Relaxed surfaces of HgSCl (P-3m1)

Miller indices refer to the conventional cell with roughly a = 4.0 Å, c = 12.2 Å. A slab's termination, or an adsorbate's site, needn't be the most stable one. Unless it was free, the lattice is the bulk crystal's, which may come from another functional.

A (10-12) slab (10 Cl, 10 Hg and 10 S atoms), relaxed in r2SCAN+rVV10 with the first 20 atoms held:
30
Lattice="4.1059 0 0 0 13.73 0 0 0 33.0584" pbc="T T F"
Hg 2.053 5.054 11.309
Hg 0 9.514 12.624
S 0 5.471 12.947
Cl 0 1.234 13.153
Cl 0 11.492 13.822
S 0 7.255 14.028
Hg 0 3.212 14.351
Hg 2.053 7.672 15.666
S 2.053 3.629 15.989
Cl 2.053 13.123 16.195
Cl 2.053 9.65 16.863
S 2.053 5.413 17.069
Hg 2.053 1.371 17.393
Hg 0 5.83 18.707
S 0 1.788 19.031
Cl 0 11.281 19.237
Cl 0 7.808 19.905
S 0 3.571 20.111
Hg 0 13.259 20.434
Hg 2.053 3.988 21.749
Cl 0 6.612 6.239
Hg 0 7.09 8.495
Cl 2.053 4.127 9.161
S 2.053 7.472 10.066
S 2.053 9.323 10.998
S 2.053 13.449 22.06
S 2.053 1.571 22.993
Cl 2.053 4.916 23.897
Hg 0 1.953 24.564
Cl 0 2.43 26.82

A (01-13) slab (10 Cl, 10 Hg and 10 S atoms), relaxed in r2SCAN+rVV10 with the first 12 atoms held:
30
Lattice="4.1059 0 0 -2.0529 15.866 0 0 0 29.0459" pbc="T T F"
Cl 2.053 8.954 12.334
Hg 2.053 15.796 12.525
S 2.053 1.619 12.592
S 0 5.553 13.822
Hg 2.053 7.242 13.889
Cl 2.053 14.084 14.079
Cl 0 11.345 14.966
Hg 2.053 2.32 15.157
S 0 4.01 15.224
S 2.053 7.944 16.454
Hg 0 9.633 16.521
Cl 2.053 0.609 16.712
Cl 2.053 3.989 7.903
S 0 0.102 8.233
Hg 2.053 1.669 8.415
S 2.053 14.846 9.998
Hg 0 13.219 10.072
Cl 0 6.758 10.311
Cl 0 10.936 10.254
S 2.053 2.883 10.938
Hg 0 4.524 10.923
Hg 0 5.038 18.123
S 2.053 6.679 18.108
Cl 0 2.804 18.735
Cl 2.053 14.493 18.792
S 0 10.583 19.048
Hg 2.053 12.21 18.974
Hg 2.053 7.894 20.631
S 0 9.461 20.813
Cl 2.053 5.573 21.143

A (01-12) slab (10 Cl, 10 Hg and 10 S atoms), relaxed in r2SCAN+rVV10 with the first 14 atoms held:
30
Lattice="4.1059 0 0 0 13.73 0 0 0 29.0029" pbc="T T F"
Hg 0 4.379 11.309
Hg 0 13.035 11.61
S 2.053 0.95 12
Cl 0 11.057 12.808
Cl 2.053 8.198 13.153
S 0 4.575 13.961
Hg 2.053 6.22 14.351
Hg 2.053 1.147 14.652
S 0 2.792 15.042
Cl 2.053 12.899 15.85
Cl 0 10.04 16.195
S 2.053 6.417 17.003
Hg 0 8.062 17.393
Hg 0 2.988 17.694
S 0 0.538 7.581
Cl 2.053 4.397 7.944
Hg 2.053 2.044 8.112
Cl 2.053 8.813 8.639
Hg 2.053 11.103 8.755
S 0 12.701 8.958
Cl 0 6.556 10.504
S 2.053 2.685 10.837
S 2.053 4.682 18.166
Cl 0 0.811 18.499
S 0 8.396 20.045
Hg 2.053 9.994 20.248
Cl 2.053 12.284 20.363
Hg 2.053 5.323 20.891
Cl 2.053 2.97 21.058
S 0 6.829 21.421

A (0001) slab (2 Cl, 2 Hg and 2 S atoms), relaxed in r2SCAN+rVV10 with the first 4 atoms held:
6
Lattice="4.1059 0 0 -2.0529 3.5558 0 0 0 23.2606" pbc="T T F"
Hg 2.053 1.185 9.382
S 0 0 10.588
S 0 0 12.673
Hg 0 2.371 13.878
Cl 2.053 1.185 7.073
Cl 0 2.371 16.188

A (01-15) slab (12 Cl, 12 Hg and 12 S atoms), relaxed in r2SCAN+rVV10 with the first 18 atoms held:
36
Lattice="4.1059 0 0 -2.0529 21.3079 0 0 0 30.243" pbc="T T F"
Hg 2.053 8.162 12.919
Cl 0 12.403 12.95
S 2.053 2.392 13.052
S 0 6.508 13.271
Hg 0 0.739 13.404
Cl 0 17.805 13.373
Hg 0 11.129 14.879
Cl 2.053 15.37 14.91
S 0 5.359 15.012
S 2.053 9.475 15.231
Cl 2.053 20.772 15.333
Hg 2.053 3.706 15.364
Hg 2.053 14.095 16.839
Cl 0 18.337 16.87
S 2.053 8.326 16.971
S 0 12.442 17.191
Cl 2.053 2.431 17.293
Hg 0 6.673 17.324
Cl 2.053 3.933 8.058
Hg 2.053 1.668 8.82
S 0 0.112 8.928
Cl 0 7.039 9.959
Hg 0 4.841 10.742
S 2.053 20.807 10.935
S 2.053 3.236 11.147
Cl 2.053 9.871 11.34
Hg 0 19.473 11.798
Hg 0 16.67 18.445
Cl 0 4.963 18.903
S 0 11.599 19.096
S 2.053 15.335 19.308
Hg 2.053 9.993 19.501
Cl 2.053 7.796 20.283
S 2.053 14.722 21.315
Hg 0 13.166 21.423
Cl 0 10.902 22.185

A (01-13) slab (14 Cl, 14 Hg and 14 S atoms), relaxed in r2SCAN+rVV10 with the first 14 atoms held:
42
Lattice="4.1059 0 0 -2.0529 15.866 0 0 0 34.3102" pbc="T T F"
Cl 2.053 14.084 14.079
Cl 0 11.345 14.966
Hg 2.053 2.32 15.157
S 0 4.01 15.224
S 2.053 7.944 16.454
Hg 0 9.633 16.521
Cl 2.053 0.609 16.712
Cl 2.053 13.735 17.599
Hg 0 4.711 17.789
S 2.053 6.4 17.856
S 0 10.335 19.086
Hg 2.053 12.024 19.153
Cl 0 2.999 19.344
Cl 2.053 0.26 20.231
Cl 2.053 3.027 7.577
Hg 2.053 0.706 8.262
S 2.053 15.071 8.532
Hg 0 3.962 10.374
Cl 0 6.317 10.432
S 2.053 2.391 10.563
S 2.053 14.8 10.615
Hg 0 13.225 11.102
Cl 0 10.932 11.216
S 2.053 1.817 12.586
Hg 0 0.349 13.124
Cl 2.053 8.884 13.107
Hg 2.053 6.578 13.324
S 0 4.971 13.373
S 0 9.373 20.937
Hg 2.053 7.766 20.987
Cl 2.053 5.46 21.204
Hg 0 13.995 21.187
S 2.053 12.527 21.725
Cl 0 3.412 23.094
Hg 0 1.119 23.209
S 2.053 11.954 23.748
S 0 15.41 23.695
Cl 0 8.028 23.878
Hg 0 10.383 23.936
S 0 15.139 25.779
Hg 2.053 13.638 26.048
Cl 2.053 11.317 26.733

A (0001) slab (4 Cl, 4 Hg and 4 S atoms), relaxed in r2SCAN+rVV10 with the first 6 atoms held:
12
Lattice="4.1059 0 0 -2.0529 3.5558 0 0 0 35.0053" pbc="T T F"
S 0 0 12.673
Hg 0 2.371 13.878
Cl 0 2.371 16.191
Cl 2.053 1.185 18.815
Hg 2.053 1.185 21.127
S 0 0 22.332
Cl 2.053 1.185 7.073
Hg 2.053 1.185 9.382
S 0 0 10.588
S 0 0 24.418
Hg 0 2.371 25.623
Cl 0 2.371 27.932
